Relaxed structures: amorphous SiO2/HfO2 with an oxide layer of 75% Cs and 25% Ac

Each slab has the added oxide between SiO2 below and HfO2 above. Learned potentials melted, quenched and relaxed it. DFT then relaxed only its middle, for up to 12 steps.

A slab (Ac2Cs6Hf24O102Si24), relaxed in r2SCAN:
158
Lattice="10.5 0 0 0 10.5 0 0 0 31" pbc="T T F"
O 2.177 1.953 5.253
O 4.917 3.121 5.516
O 10.025 1.533 5.671
O 7.594 2.522 5.768
O 1.139 9.95 5.773
O 7.888 10.375 5.901
Si 1.027 1.058 6.032
Si 3.613 2.255 6.026
O 4.228 0.771 6.2
Si 8.544 1.323 6.316
O 7.317 7.693 6.298
Si 6.32 3.353 6.353
O 6.665 4.953 6.36
O 0.892 7.412 6.512
O 9.104 5.886 6.633
O 3.289 8.769 6.651
Si 1.653 8.799 6.821
O 0.946 4.78 6.854
Si 7.544 6.204 6.94
Si 7.343 9.203 6.901
Si 0.102 6.146 7.162
Si 4.272 9.977 7.17
O 3.107 3.1 7.327
O 5.803 9.532 7.292
O 1.308 1.248 7.637
O 6.145 2.661 7.831
Si 2.081 4.221 7.862
O 8.712 1.345 7.961
O 3.034 5.487 8.217
O 8.376 9.32 8.181
O 1.35 9.315 8.362
O 7.179 6.339 8.519
O 3.615 0.023 8.555
Si 2.012 0.276 8.749
O 10.498 6.438 8.742
Si 8.544 0.18 9.085
O 5.204 4.407 9.199
Si 6.241 3.211 9.331
O 1.434 3.852 9.311
Si 4.049 5.442 9.448
O 4.705 6.877 9.593
O 7.677 3.869 9.661
Si 6.317 6.926 9.738
O 6.424 8.49 9.821
O 7.186 0.298 9.956
O 9.701 0.266 10.209
O 1.88 0.983 10.186
Si 10.214 6.414 10.348
O 5.952 2.334 10.655
Si 1.834 4.495 10.758
O 3.378 4.972 10.829
O 9.588 7.803 10.846
O 9.319 5.199 10.937
Si 6.525 9.649 10.906
Si 7.795 4.764 11.025
O 6.803 6.064 11.028
O 1.117 5.931 11.051
O 5.151 10.165 11.554
Si 1.871 1.667 11.665
Si 9.621 0.537 11.837
O 1.724 3.296 11.797
Si 6.865 2.27 12.038
O 8.263 1.413 12.126
O 7.435 8.98 12.053
O 0.459 1.278 12.337
O 7.361 3.819 12.28
Si 8.918 8.281 12.319
O 3.212 1.234 12.422
O 9.736 9.662 12.659
Si 4.618 0.51 12.887
Cs 3.493 7.5 12.873
O 5.8 1.682 13.106
O 8.946 7.16 13.383
O 4.41 10.087 14.129
Cs 0.561 5.661 14.58
Cs 6.569 7.099 15.115
O 3.492 7.101 15.677
Cs 6.065 2.131 16.356
Ac 3.343 9.37 16.446
O 3.355 1.331 16.881
O 5.949 5.147 17.041
O 1.25 5.277 17.178
Cs 0.044 1.67 17.319
O 8.706 6.231 17.346
O 1.197 9.221 17.543
Ac 3.623 5.687 17.748
Cs 8.383 8.991 17.743
O 5.338 9.118 17.783
Hf 7.254 5.282 18.437
Hf 10.314 5.63 18.363
O 8.985 3.988 18.644
O 4.753 3.301 18.742
Hf 3.407 1.771 18.758
O 1.828 2.96 18.951
O 0.051 7.362 19.419
O 3.342 7.807 19.374
Hf 1.362 9.08 19.482
O 2.975 10.368 19.464
O 5.296 0.963 19.556
O 6.895 6.809 19.627
Hf 4.939 9.459 19.657
O 10.139 10.179 19.939
O 6.972 4.125 20.136
O 3.233 5.232 20.138
O 0.113 4.968 20.304
O 6.968 9.435 20.441
Hf 5.589 2.715 20.522
Hf 1.883 3.813 20.745
Hf 8.921 3.704 20.781
O 3.527 2.457 21.064
O 7.476 1.829 21.179
O 0.035 2.504 21.174
Hf 8.625 10.215 21.182
Hf 3.434 6.897 21.319
O 1.618 8.14 21.393
O 4.96 8.322 21.41
Hf 10.496 6.903 21.485
Hf 6.792 7.379 21.523
O 8.741 5.564 21.824
O 8.87 8.265 21.756
O 5.323 5.907 21.924
O 1.724 5.691 21.963
O 5.43 3.296 22.619
O 1.863 3.329 22.8
O 8.818 3.237 22.895
O 8.916 0.64 22.996
O 1.848 0.901 23.106
O 5.325 0.883 23.077
Hf 3.592 2.188 23.25
Hf 0.171 2.237 23.268
Hf 7.059 2.236 23.314
O 0.075 6.68 23.649
O 7.063 6.683 23.645
O 3.561 6.684 23.65
Hf 1.833 5.146 23.849
Hf 5.333 5.15 23.847
Hf 8.838 5.147 23.847
O 3.582 4.161 24.346
O 7.083 4.164 24.344
O 0.066 9.251 24.33
O 3.566 9.255 24.327
O 7.072 9.256 24.315
O 0.082 4.157 24.354
Hf 1.812 10.353 24.874
Hf 5.313 10.355 24.864
Hf 8.814 10.355 24.875
O 0.073 1.187 25.047
O 3.572 1.191 25.029
O 7.07 1.191 25.031
Hf 0.072 7.583 25.457
Hf 3.569 7.586 25.456
Hf 7.07 7.591 25.45
O 1.823 6.332 25.594
O 5.322 6.336 25.588
O 8.823 6.338 25.585
O 1.818 8.773 26.175
O 5.325 8.777 26.167
O 8.812 8.776 26.176

A slab (Ac2Cs6Hf24O102Si24), relaxed in r2SCAN:
158
Lattice="10.5 0 0 0 10.5 0 0 0 30" pbc="T T F"
O 7.251 0.693 5.092
O 0.292 7.362 5.123
O 4.544 0.043 5.176
O 1.915 9.595 5.248
O 9.718 9.804 5.208
O 3.735 7.748 5.317
O 0.119 4.393 5.541
O 5.562 2.706 5.566
Si 5.759 1.071 5.729
Si 0.486 8.895 5.692
Si 3.477 9.357 5.698
Si 8.717 0.44 5.824
O 9.642 1.796 5.822
O 4.323 5.068 5.822
Si 0.344 5.976 6.019
Si 3.5 6.407 6.279
Si 5.507 4.121 6.438
Si 10.071 3.192 6.535
O 1.92 6.02 6.497
O 6.832 5.11 6.569
O 9.479 6.137 6.949
O 5.866 0.78 7.325
O 8.721 3.647 7.3
O 0.529 8.757 7.327
O 3.595 9.379 7.327
O 8.28 10.356 7.296
Si 8.234 5.179 7.437
O 4.152 6.838 7.706
O 6.113 8.684 7.712
O 0.654 3.058 7.751
O 5.189 3.599 7.946
Si 6.819 10.139 7.979
Si 4.563 8.34 8.13
O 0.574 0.648 8.323
Si 0.458 9.596 8.699
O 7.874 5.864 8.88
Si 0.491 2.087 9.049
O 7.238 3.335 9.443
Si 5.621 3.363 9.47
O 9.664 9.119 9.53
O 6.94 10.213 9.609
O 4.272 8.616 9.65
O 9.521 2.117 9.763
O 1.694 9.359 9.754
O 1.632 2.424 10.117
O 4.913 4.619 10.187
O 5.276 2.114 10.469
Si 8.436 3.026 10.528
Si 8.143 5.827 10.48
O 9.02 4.509 10.823
O 9.14 7.007 10.956
Si 9.55 8.557 11.044
Si 4.373 8.209 11.185
Si 6.879 9.711 11.159
Cs 1.359 5.491 11.304
O 6.799 5.876 11.375
Si 1.761 9.575 11.375
Si 5.232 5.451 11.521
O 4.155 6.658 11.464
O 5.923 8.464 11.534
O 8.359 9.39 11.723
Si 1.566 2.217 11.796
O 7.599 2.451 11.791
O 1.653 0.563 11.931
Si 6.058 1.874 11.902
O 0.443 8.703 11.87
O 3.163 8.966 11.944
O 6.248 0.306 12.113
O 2.954 2.937 12.292
O 0.258 2.865 12.368
O 4.871 4.718 12.875
O 5.295 2.294 13.232
Si 4.059 3.374 13.454
Cs 9.258 1.071 14.484
O 3.54 3.568 14.899
Cs 2.701 8.659 16.089
O 0.52 10.463 16.242
Cs 2.01 2.181 16.789
Cs 9.99 5.889 17.092
Cs 4.777 5.224 17.313
O 8.447 0.758 17.377
Ac 6.477 9.819 17.509
O 8.441 8.518 17.561
O 4.934 8.045 17.807
Hf 10 9.865 17.792
O 0.854 8.182 17.902
Ac 8.272 2.455 19.265
O 10.477 0.96 19.385
O 6.148 3.772 19.412
O 10.387 3.759 19.398
O 6.106 1.044 19.457
O 3.025 3.724 19.57
O 3.003 6.472 19.572
O 2.995 8.995 19.609
O 3.021 1.243 19.693
O 6.573 6.483 19.665
O 9.926 6.487 19.699
O 6.619 9.006 19.673
Hf 4.707 7.801 19.823
O 9.876 9.013 19.753
Hf 1.286 7.824 19.857
Hf 1.355 2.541 20.12
Hf 4.689 2.531 20.124
Hf 8.246 7.754 20.113
O 8.269 4.073 21.116
Hf 6.492 5.094 21.128
Hf 10.036 5.084 21.148
Hf 3.014 5.187 21.177
Hf 3.009 10.313 21.17
Hf 6.511 10.388 21.211
Hf 10.001 10.394 21.231
O 4.774 9.245 21.346
O 8.278 1.216 21.443
O 1.249 9.245 21.386
O 1.298 3.964 21.534
O 4.729 3.969 21.53
O 1.282 6.498 21.578
O 4.726 6.505 21.569
O 8.228 9.201 21.566
O 1.214 1.265 21.682
O 4.79 1.257 21.697
O 8.248 6.501 21.69
O 3.01 0.114 23.308
O 6.507 0.11 23.309
O 10.005 0.113 23.306
O 3.009 5.363 23.311
O 6.508 5.361 23.309
O 10.005 5.363 23.312
O 3.009 2.64 23.504
O 6.507 2.637 23.504
O 10.007 2.639 23.503
O 3.007 7.888 23.502
O 6.507 7.885 23.503
O 10.007 7.888 23.503
Hf 1.257 1.525 23.791
Hf 4.757 1.523 23.795
Hf 8.257 1.522 23.794
Hf 1.256 6.774 23.795
Hf 4.756 6.772 23.792
Hf 8.256 6.772 23.794
Hf 3.009 4.108 24.895
Hf 6.508 4.107 24.892
Hf 10.008 4.108 24.894
Hf 3.008 9.358 24.891
Hf 6.508 9.356 24.893
Hf 10.008 9.358 24.89
O 4.757 0.149 25.267
O 8.258 0.149 25.265
O 1.256 0.151 25.26
O 1.257 2.96 25.319
O 4.757 2.958 25.321
O 8.258 2.958 25.32
O 1.257 5.402 25.267
O 4.758 5.399 25.265
O 8.255 5.399 25.267
O 1.257 8.211 25.318
O 4.756 8.208 25.317
O 8.257 8.208 25.319

A slab (Ac2Cs6Hf24O102Si24), relaxed in r2SCAN:
158
Lattice="10.5 0 0 0 10.5 0 0 0 30" pbc="T T F"
O 6.674 5.241 5.054
O 9.338 4.465 5.194
O 5.724 2.921 5.298
O 8.583 6.984 5.283
O 5.652 0.36 5.427
O 3.814 4.537 5.509
O 0.122 8.522 5.525
O 7.84 9.416 5.521
O 0.932 2.723 5.57
Si 8.158 5.497 5.683
O 5.369 8.294 5.674
O 1.144 0.239 5.768
Si 5.435 4.437 5.752
O 3.397 1.702 5.861
O 3.029 6.829 5.89
Si 9.041 8.372 5.939
Si 5.002 1.686 6.044
Si 0.051 3.935 6.148
Si 6.322 9.556 6.087
Si 1.845 1.586 6.271
O 1.177 5.092 6.37
O 2.973 9.179 6.415
Si 1.333 9.261 6.372
Si 2.759 5.348 6.471
Si 4.019 7.942 6.506
O 5.596 4.886 7.315
O 8.157 5.403 7.311
O 9.838 3.473 7.543
O 5.412 1.902 7.589
O 8.956 8.503 7.561
O 6.14 9.698 7.705
O 1.737 1.59 7.89
O 4.577 7.365 7.942
O 0.969 8.95 7.929
O 3.217 5.222 8.054
Si 8.679 4.283 8.361
Si 4.744 5.787 8.368
O 9.903 0.354 8.623
Si 9.995 9.21 8.574
O 7.448 3.324 8.819
Si 6.238 2.299 8.907
Si 0.66 1.376 9.159
Si 6.128 9.976 9.271
O 6.873 0.906 9.504
O 9.238 5.016 9.662
O 5.118 2.97 9.87
O 5.223 5.792 9.876
O 0.104 2.583 9.952
O 9.823 8.591 10.042
O 4.696 10.252 10.044
O 6.723 8.701 10.081
O 1.582 0.489 10.267
Cs 2.404 7.96 10.47
O 7.269 4.704 11.303
Si 8.905 5.064 11.265
Si 5.884 5.454 11.317
O 2.965 2.527 11.444
Si 4.523 2.894 11.363
Si 4.71 0.106 11.65
O 8.979 6.647 11.556
Si 9.574 8.134 11.618
Si 2.019 1.139 11.707
Si 6.701 8.416 11.692
Cs 8.786 1.565 11.822
O 5.303 1.594 12.029
O 4.829 4.384 12.041
O 6.047 6.934 12.037
O 3.211 0.015 12.204
O 8.161 8.852 12.225
O 9.602 4.2 12.351
O 5.638 9.476 12.376
O 0.346 8.414 12.47
O 1.036 1.358 12.896
Cs 1.468 4.226 13.564
Cs 10.358 10.027 14.721
Cs 4.376 9.802 15.211
O 10.45 6.708 15.429
Cs 5.554 5.442 15.518
O 7.985 7.746 15.966
O 0.432 2.658 16.181
O 7.779 1.821 16.272
O 4.531 2.03 16.281
Si 9.068 6.643 16.274
O 8.544 5.099 16.375
Hf 9.176 3.158 16.641
O 2.649 5.501 16.749
Hf 1.279 6.859 16.899
O 2.164 8.562 16.933
Hf 6.121 1.994 17.372
Ac 2.418 2.098 17.589
O 5.933 0.052 17.863
O 9.741 6.879 17.888
O 6.759 3.875 18.043
Ac 7.869 9.178 18.015
O 9.882 10.457 18.193
O 4.242 3.636 18.465
O 9.39 3.584 18.543
O 7.048 6.904 18.598
O 4.261 7.135 18.57
O 3.475 0.021 18.66
Hf 3.163 5.294 18.761
Hf 7.955 5.187 18.9
Hf 2.844 8.682 18.924
O 1.634 6.793 18.971
O 1.599 4.144 19.115
O 6.378 1.808 19.553
O 1.194 1.668 19.71
Hf 5.147 0.155 19.914
Hf 10.44 0.156 20.017
O 6.429 9.019 20.045
Hf 0.099 3.321 20.126
Hf 5.409 3.473 20.118
Hf 5.626 7.173 20.099
Hf 10.479 7.282 20.12
O 1.225 8.989 20.077
O 6.664 5.163 20.405
O 9.518 5.419 20.44
O 9.22 8.755 20.451
O 9.297 1.783 20.624
O 4.125 1.876 20.634
O 4.074 5.345 20.568
O 4.025 8.746 20.587
O 5.245 0.067 22.208
O 10.497 0.075 22.213
O 5.239 3.57 22.203
O 10.491 3.584 22.21
O 5.247 7.066 22.211
O 10.499 7.09 22.22
O 2.716 0.074 22.405
O 7.966 0.074 22.409
O 2.71 3.573 22.396
O 7.963 3.58 22.403
O 2.717 7.076 22.408
O 7.969 7.078 22.415
Hf 3.827 1.824 22.685
Hf 9.076 1.829 22.69
Hf 3.83 5.323 22.686
Hf 9.081 5.328 22.699
Hf 3.832 8.824 22.692
Hf 9.085 8.829 22.704
Hf 1.243 0.077 23.798
Hf 6.492 0.072 23.796
Hf 1.242 3.577 23.793
Hf 6.488 3.573 23.791
Hf 1.248 7.078 23.803
Hf 6.494 7.071 23.799
O 2.386 1.828 24.215
O 5.191 1.823 24.162
O 7.633 1.825 24.215
O 10.442 1.836 24.164
O 2.392 5.323 24.214
O 5.195 5.316 24.165
O 7.638 5.321 24.224
O 10.45 5.332 24.173
O 2.392 8.829 24.22
O 5.197 8.82 24.169
O 7.638 8.825 24.226
O 10.448 8.836 24.184

A slab (Ac2Cs6Hf24O102Si24), relaxed in r2SCAN:
158
Lattice="10.5 0 0 0 10.5 0 0 0 30" pbc="T T F"
O 9.456 5.36 5.064
O 6.75 5.894 5.086
O 4.896 7.964 5.06
O 4.37 0.25 5.361
O 1.628 4.806 5.447
O 0.571 7.324 5.361
O 4.18 5.397 5.518
O 2.514 9.02 5.462
Si 5.356 6.507 5.679
O 6.089 2.103 5.827
O 3.513 2.834 5.806
Si 0.357 5.767 5.8
Si 4.083 9.208 5.785
O 0.042 10.028 5.815
Si 8.049 5.33 5.891
Si 1.043 8.726 6.021
Si 3.06 4.377 6.119
Si 4.574 1.642 6.179
O 7.927 3.803 6.4
O 8.487 1.21 6.596
Si 7.349 2.369 6.808
Si 9.803 0.37 7.019
O 8.207 6.273 7.212
O 5.62 6.753 7.262
O 0.142 5.611 7.421
O 4.476 9.098 7.365
O 1.114 8.47 7.613
O 0.369 1.413 7.723
O 2.906 4.525 7.743
O 4.504 1.344 7.783
O 9.441 9.755 8.147
Si 4.758 7.742 8.199
O 6.78 2.412 8.344
Si 9.351 6.058 8.326
O 3.315 7.041 8.366
Si 0.017 8.71 8.771
Si 5.595 1.502 8.984
Si 2.992 5.585 8.966
O 9.624 7.398 9.156
Si 0.501 1.634 9.364
O 8.918 4.889 9.351
O 6.167 0.107 9.541
O 5.47 8.098 9.595
O 0.466 3.234 9.708
O 1.586 5.801 9.741
O 1.905 0.976 9.825
O 4.079 5.241 10.132
O 0.786 9.082 10.096
O 4.971 2.312 10.235
O 9.788 1.032 10.293
Si 9.806 4.094 10.446
Si 5.534 9.466 10.545
O 3.96 9.994 10.735
Si 2.671 0.384 11.125
Si 1.345 5.889 11.334
O 8.878 3.175 11.376
O 10.366 5.241 11.479
Cs 7.317 6.508 11.465
Si 0.775 8.797 11.687
Si 9.29 1.609 11.773
Si 4.554 2.385 11.784
Si 4.006 5.274 11.795
O 1.501 7.362 11.941
O 6.294 9.149 11.882
O 3.088 1.711 11.98
O 2.405 4.988 12.139
O 1.809 9.969 12.18
O 7.87 0.969 12.306
O 4.698 3.89 12.3
O 9.852 8.714 12.344
O 4.647 6.465 12.564
O 5.439 1.558 12.828
O 10.314 1.433 12.945
Si 6.895 1.582 13.505
Cs 4.213 8.872 13.961
Ac 8.543 9.491 14.092
O 7.487 2.887 14.21
Cs 10.106 4.363 14.236
O 6.814 0.505 14.719
Cs 1.698 1.281 14.905
Cs 4.88 4.829 15.331
O 9.4 0.481 15.713
Hf 7.973 2.005 16.184
O 0.415 6.653 16.175
O 7.466 5.829 16.533
O 8.507 8.532 16.471
O 8.939 3.567 16.753
O 6.387 2.833 17.026
O 3.292 8.564 16.981
Hf 9.161 6.728 17.113
O 1.061 9.813 17.12
Hf 1.609 7.592 17.547
Hf 9.607 9.912 17.503
Hf 7.302 4.348 17.929
O 8.54 1.148 18.038
Hf 2.887 10.135 18.244
O 10.246 7.963 18.394
O 1.959 6.008 18.65
O 1.906 1.356 18.747
O 4.761 0.115 18.839
O 5.661 5.245 18.75
O 8.743 5.746 18.851
Cs 6.23 8.062 19.067
O 2.16 8.814 19.436
O 9.076 9.868 19.542
O 8.203 3.275 19.708
Hf 8.724 1.301 20.053
O 5.53 2.888 20.157
O 3.051 3.706 20.324
O 0.369 3.761 20.42
Hf 5.192 1.067 20.478
Hf 1.745 2.178 20.48
Hf 1.839 5.291 20.452
Hf 5.131 4.763 20.564
Hf 8.953 4.877 20.625
Ac 0.229 8.795 20.834
O 7.107 0.787 21.078
O 0.024 1.04 21.07
O 7.039 5.645 21.13
O 3.6 6.096 21.137
O 0.028 6.258 21.128
O 3.337 1.022 21.185
O 1.772 4.754 22.78
O 5.279 4.754 22.782
O 8.773 4.751 22.784
O 1.772 10.003 22.78
O 5.282 10.003 22.782
O 8.773 10.002 22.785
O 1.772 2.027 22.973
O 5.274 2.028 22.975
O 8.771 2.026 22.981
O 1.774 7.278 22.972
O 5.276 7.278 22.976
O 8.775 7.277 22.978
Hf 0.022 0.912 23.267
Hf 3.524 0.914 23.264
Hf 7.023 0.911 23.269
Hf 0.023 6.163 23.266
Hf 3.525 6.164 23.264
Hf 7.025 6.161 23.268
Hf 1.773 3.498 24.362
Hf 5.274 3.498 24.364
Hf 8.773 3.497 24.367
Hf 1.776 8.748 24.363
Hf 5.278 8.748 24.365
Hf 8.776 8.747 24.367
O 0.022 4.79 24.738
O 3.523 4.79 24.734
O 7.023 4.788 24.741
O 0.024 10.04 24.739
O 3.525 10.04 24.733
O 7.024 10.038 24.743
O 0.024 2.349 24.792
O 7.021 2.347 24.795
O 3.522 2.35 24.788
O 0.027 7.599 24.79
O 3.525 7.6 24.79
O 7.026 7.597 24.794

A slab (Ac2Cs6Hf24O102Si24), relaxed in r2SCAN:
158
Lattice="10.5 0 0 0 10.5 0 0 0 30" pbc="T T F"
O 3.771 7.743 5.065
O 9.585 5.311 5.168
O 9.933 0.17 5.343
O 9.465 2.635 5.291
O 1.26 6.575 5.342
O 5.697 9.625 5.345
O 1.648 9.165 5.443
O 7.476 1.032 5.706
O 9.752 8.157 5.721
O 6.062 6.858 5.836
Si 2.315 7.725 5.761
Si 10.224 6.617 5.906
Si 5.131 8.196 5.852
O 4.958 1.707 6.042
Si 9.016 1.282 6.059
Si 9.757 3.975 6.096
Si 0.182 9.459 6.059
Si 6.038 0.501 6.168
O 5.662 4.224 6.41
O 0.708 3.971 6.814
Si 4.71 3.021 6.98
O 3.136 3.356 7.008
Si 5.891 5.716 7.01
O 8.655 4.036 7.285
O 2.402 7.455 7.371
O 4.741 8.423 7.423
O 9.818 6.382 7.478
O 0.458 9.829 7.635
O 6.136 0.165 7.728
O 9.345 1.273 7.68
Si 1.774 3.389 7.879
O 4.539 5.926 7.902
O 7.151 5.95 7.999
Si 8.667 5.42 8.119
Si 3.788 7.325 8.178
O 1.317 1.88 8.31
Si 0.189 0.711 8.468
O 5.104 2.772 8.524
Si 5.364 1.094 8.939
O 1.933 4.346 9.141
O 4.026 0.161 9.229
O 8.965 5.183 9.691
O 3.647 7.896 9.652
O 0.076 0.43 10.047
Si 3.726 9.415 10.244
O 6.094 1.261 10.364
Si 2.005 4.707 10.749
Cs 5.938 5.594 10.919
O 9.248 7.502 10.869
O 2.241 9.575 10.891
O 0.725 5.739 10.961
Si 9.652 5.929 10.968
O 3.295 5.373 11.286
O 4.947 9.261 11.281
Si 0.925 10.4 11.338
O 1.603 3.322 11.53
O 3.863 1.843 11.742
Si 5.503 1.814 11.845
O 7.61 9.289 11.907
Si 9.034 8.538 12.101
O 10.311 9.543 12.154
O 6.226 3.108 12.334
O 1.417 0.996 12.396
O 9.039 5.355 12.365
Si 6.069 9.517 12.428
Si 2.465 2.311 12.501
Cs 8.983 2.379 12.609
O 5.92 0.561 12.87
Cs 2.427 7.281 13.393
O 9.088 7.72 13.487
O 5.695 8.488 13.588
O 6.966 6.154 13.668
Si 8.612 6.15 13.786
O 2.625 2.72 14.007
Si 6.073 7.209 14.567
Cs 5.234 3.638 15.059
O 9.208 5.598 15.123
O 4.734 6.582 15.16
Cs 1.639 0.232 15.558
O 6.988 7.743 15.764
Cs 1.32 4.678 16.123
O 1.298 7.707 16.118
Ac 8.949 7.729 17.247
Ac 5.024 7.841 17.474
O 0.047 9.52 17.738
O 3.207 9.458 17.694
Hf 1.657 7.915 17.972
O 7.024 9.046 18.18
O 3.055 6.426 18.291
O 0.278 6.461 18.453
O 1.665 1.244 19.346
O 8.319 6.271 19.347
O 5.232 0.879 19.434
O 8.633 3.742 19.399
O 5.165 3.755 19.354
O 5.468 6.275 19.378
O 8.583 0.881 19.466
O 1.646 4.189 19.524
Hf 0.02 10.313 19.586
Hf 3.264 10.32 19.575
Hf 3.527 5.02 19.746
Hf 10.26 5.008 19.791
Hf 6.914 10.159 19.796
Hf 6.899 4.785 19.863
O 1.667 9.112 19.872
O 9.275 8.849 20.043
O 4.604 8.864 19.956
Hf 5.134 2.237 20.982
Hf 8.67 2.242 21
Hf 1.649 2.442 21.018
Hf 5.232 7.402 21.089
Hf 8.566 7.388 21.072
O 6.902 8.627 21.145
O 3.438 3.408 21.167
O 10.373 3.409 21.198
O 6.888 3.369 21.26
O 3.392 0.864 21.412
O 10.415 0.888 21.426
O 3.611 6.148 21.365
O 10.164 6.127 21.403
O 6.895 0.903 21.503
O 6.885 6.054 21.508
O 1.638 2.052 23.137
O 5.144 2.051 23.131
O 8.642 2.053 23.134
O 1.643 7.303 23.147
O 5.145 7.304 23.147
O 8.646 7.306 23.148
O 1.644 4.777 23.335
O 5.144 4.777 23.33
O 8.643 4.78 23.335
O 1.642 10.025 23.334
O 5.143 10.024 23.334
O 8.643 10.025 23.341
Hf 3.393 0.641 23.617
Hf 6.893 0.64 23.619
Hf 10.392 0.643 23.623
Hf 3.394 5.894 23.628
Hf 6.893 5.895 23.627
Hf 10.394 5.895 23.629
Hf 1.643 3.306 24.721
Hf 5.143 3.304 24.715
Hf 8.641 3.304 24.719
Hf 1.643 8.559 24.73
Hf 5.142 8.559 24.73
Hf 8.643 8.557 24.734
O 3.394 2.013 25.086
O 6.892 2.01 25.088
O 10.389 2.012 25.094
O 3.395 4.453 25.149
O 6.891 4.452 25.148
O 10.393 4.453 25.149
O 3.393 7.265 25.101
O 6.894 7.262 25.103
O 10.396 7.265 25.104
O 3.393 9.708 25.151
O 6.889 9.706 25.155
O 10.394 9.708 25.155

A slab (Ac2Cs6Hf24O102Si24), relaxed in r2SCAN:
158
Lattice="10.5 0 0 0 10.5 0 0 0 30" pbc="T T F"
O 0.125 0.099 5.033
O 0.422 7.996 5.09
O 2.744 9.601 5.239
O 8.546 9.056 5.336
O 8.246 1.367 5.457
Si 1.164 9.407 5.498
O 7.656 3.997 5.641
O 8.871 6.288 5.6
Si 9.131 0.048 5.739
Si 9.46 7.758 5.82
O 4.395 0.877 6.189
O 6.388 6.367 6.176
O 4.925 8.612 6.254
Si 7.792 2.586 6.447
Si 7.702 5.45 6.376
Si 3.871 9.848 6.424
O 3.899 6.18 6.897
Si 5.206 7.167 6.937
O 3.931 3.467 7.001
O 6.352 2.299 7.1
O 1.158 9.436 7.11
Si 4.771 2.083 7.232
O 9.299 10.493 7.369
O 9.624 7.905 7.456
O 8.867 2.793 7.658
Si 3.706 4.853 7.832
Si 10.282 9.322 7.916
O 7.91 5.144 7.981
O 3.472 9.816 8.012
O 2.251 5.004 8.531
O 5.641 7.363 8.502
O 4.45 1.598 8.746
Si 8.786 3.986 8.769
O 10.226 4.579 9.118
O 4.855 4.948 9.053
Si 3.9 0.207 9.351
O 10.273 9.087 9.479
O 1.533 2.743 9.629
Si 1.243 4.335 9.623
Si 5.718 6.174 9.59
O 7.914 3.562 9.998
O 5.157 10.175 10.215
O 2.569 0.47 10.289
O 10.335 0.834 10.34
O 7.897 10.219 10.323
Si 1.285 1.468 10.61
Si 9.477 9.959 10.602
O 1.491 5.017 11.04
O 6.144 6.267 11.081
Si 6.509 0.098 11.168
O 6.571 1.777 11.274
Si 7.684 2.932 11.475
O 9.719 9.163 11.951
O 1.188 1.986 12.138
O 9.021 2.346 12.111
O 7.207 4.244 12.291
O 8.31 6.871 12.294
Si 7.112 5.847 12.54
O 0.295 6.833 12.536
Si 0.999 5.395 12.569
O 6.327 9.96 12.568
Cs 4.042 2.38 12.864
Si 9.54 7.834 12.926
Si 10.375 2.533 13.046
O 0.069 4.172 13.1
Cs 3.695 9.002 13.201
O 2.346 5.509 13.426
O 6.591 5.986 14.025
O 10.209 1.736 14.376
O 9.467 8.373 14.388
O 4.323 6.537 14.734
O 4.941 3.932 14.788
Si 2.76 6.123 14.904
Cs 7.294 0.504 15.111
Si 5.442 5.388 15.146
O 2.974 0.668 15.155
O 2.001 7.485 15.348
Ac 0.933 10.335 15.72
O 2.51 5.114 16.113
Ac 3.489 2.586 16.733
Cs 8.784 3.527 16.675
O 5.932 5.582 16.659
Cs 8.491 7.333 16.879
O 5.838 2.02 17.02
O 0.815 1.636 17.263
Hf 1.797 6.782 17.398
O 0.79 8.597 17.521
Cs 5.087 9.042 17.497
O 0.273 5.557 17.68
O 3.634 6.629 18.327
O 4.15 0.849 18.714
Hf 5.38 5.432 18.741
O 4.425 3.613 18.8
O 7.085 0.278 18.897
Hf 5.866 1.925 18.998
O 6.953 3.841 19.035
O 1.905 3.554 19.092
O 6.681 6.901 19.051
O 1.864 0.009 19.187
Hf 0.777 1.778 19.25
O 1.37 7.032 19.452
Hf 0.534 9.023 19.544
O 9.832 3.234 19.643
Hf 0.488 5.025 19.611
O 9.111 8.483 19.819
O 9.946 0.366 19.902
O 4.107 8.834 20.348
O 9.28 5.62 20.407
Hf 3.384 0.229 20.543
Hf 8.082 10.445 20.529
Hf 3.333 3.595 20.638
Hf 8.121 3.796 20.649
O 4.322 5.484 20.57
Hf 7.83 7.116 20.644
Hf 3.113 7.155 20.619
O 4.557 1.963 20.881
O 7.347 1.88 20.991
O 1.92 1.872 21.051
O 1.807 5.222 21.152
O 6.928 5.333 21.23
O 1.658 8.806 21.186
O 6.977 8.883 21.205
O 2.992 0.108 22.777
O 8.245 0.109 22.789
O 2.992 3.615 22.782
O 8.244 3.612 22.79
O 2.992 7.108 22.779
O 8.245 7.106 22.789
O 0.465 0.108 22.975
O 5.717 0.109 22.979
O 0.463 3.612 22.969
O 5.718 3.61 22.979
O 0.462 7.105 22.975
O 5.716 7.11 22.982
Hf 1.581 1.861 23.257
Hf 6.834 1.859 23.27
Hf 1.583 5.359 23.262
Hf 6.834 5.361 23.273
Hf 1.58 8.857 23.259
Hf 6.832 8.86 23.271
Hf 4.243 0.108 24.363
Hf 9.5 0.107 24.37
Hf 4.246 3.609 24.367
Hf 9.5 3.608 24.371
Hf 4.242 7.109 24.367
Hf 9.498 7.106 24.373
O 2.95 1.86 24.731
O 8.204 1.859 24.744
O 2.948 5.368 24.74
O 8.202 5.365 24.75
O 2.949 8.86 24.732
O 8.205 8.861 24.742
O 0.147 1.861 24.786
O 5.391 1.859 24.791
O 0.146 5.354 24.793
O 5.39 5.357 24.795
O 0.148 8.856 24.792
O 5.391 8.86 24.795
